Relaxed point defects in SeLaTe2Sr3Sb (R3m)

Each is one defect in a periodic cell, named by the atoms that it adds and removes. Nearby atoms may have rearranged, and its site needn't be the most stable one. Unless it was free, the lattice is the bulk crystal's, which may come from another functional.

One Se vacancy (La8Sb8Se7Sr24Te16), relaxed in r2SCAN+rVV10:
63
Lattice="2.3108 -12.0075 0 -9.2434 -16.01 0 4.6217 -29.3516 -15.1174" pbc="T T T"
Se -2.306 -49.372 -15.103
Se 0.009 -45.362 -15.102
Se -2.306 -41.352 -15.103
Se 2.302 -41.357 -15.103
Se 0.001 -37.357 -15.102
Se 4.616 -37.35 -15.103
Se 2.308 -33.362 -15.104
Sr -2.297 -46.705 -13.429
Sr -4.623 -42.679 -13.427
Sr -0.004 -42.694 -13.423
Sr -2.307 -38.691 -13.422
Sr 2.311 -38.691 -13.423
Sr 0.002 -34.692 -13.422
Sr 4.62 -34.685 -13.423
Sr 2.298 -30.692 -13.428
Te -2.312 -44.031 -11.424
Te -4.62 -40.031 -11.423
Te 0.002 -40.025 -11.418
Te -2.315 -36.019 -11.422
Te 2.312 -36.024 -11.418
Te 0.006 -32.018 -11.423
Te 4.623 -32.018 -11.425
Te 2.314 -28.02 -11.425
La -2.313 -41.361 -9.394
La -4.626 -37.355 -9.394
La -0.003 -37.355 -9.391
La -2.314 -33.35 -9.394
La 2.311 -33.352 -9.393
La 4.62 -29.351 -9.394
La 0.001 -29.35 -9.393
La 2.309 -25.351 -9.393
Sb -4.622 -42.695 -7.689
Sb -2.313 -38.692 -7.691
Sb -4.621 -34.689 -7.69
Sb 0 -34.687 -7.69
Sb -2.311 -30.684 -7.689
Sb 2.312 -30.685 -7.69
Sb -0.001 -26.682 -7.687
Sb 2.312 -22.684 -7.69
Sr -4.622 -32.018 -5.678
Sr -6.932 -28.018 -5.676
Sr -2.314 -28.017 -5.678
Sr -4.623 -24.015 -5.679
Sr 0.003 -24.015 -5.681
Sr -2.315 -20.009 -5.681
Sr 2.313 -20.017 -5.681
Sr -0.002 -16.008 -5.677
Te -4.627 -29.349 -3.671
Te -6.931 -25.358 -3.673
Te -2.306 -25.346 -3.687
Te -4.623 -21.346 -3.688
Te -0.003 -21.346 -3.691
Te 2.31 -17.35 -3.688
Te -2.312 -17.343 -3.687
Te 0.007 -13.337 -3.672
Sr -4.592 -26.668 -1.773
Sr -6.93 -22.684 -1.77
Sr -2.313 -22.676 -1.772
Sr -4.619 -18.68 -1.77
Sr -0.005 -18.679 -1.772
Sr -2.306 -14.676 -1.77
Sr 2.312 -14.709 -1.774
Sr -0.028 -10.656 -1.773
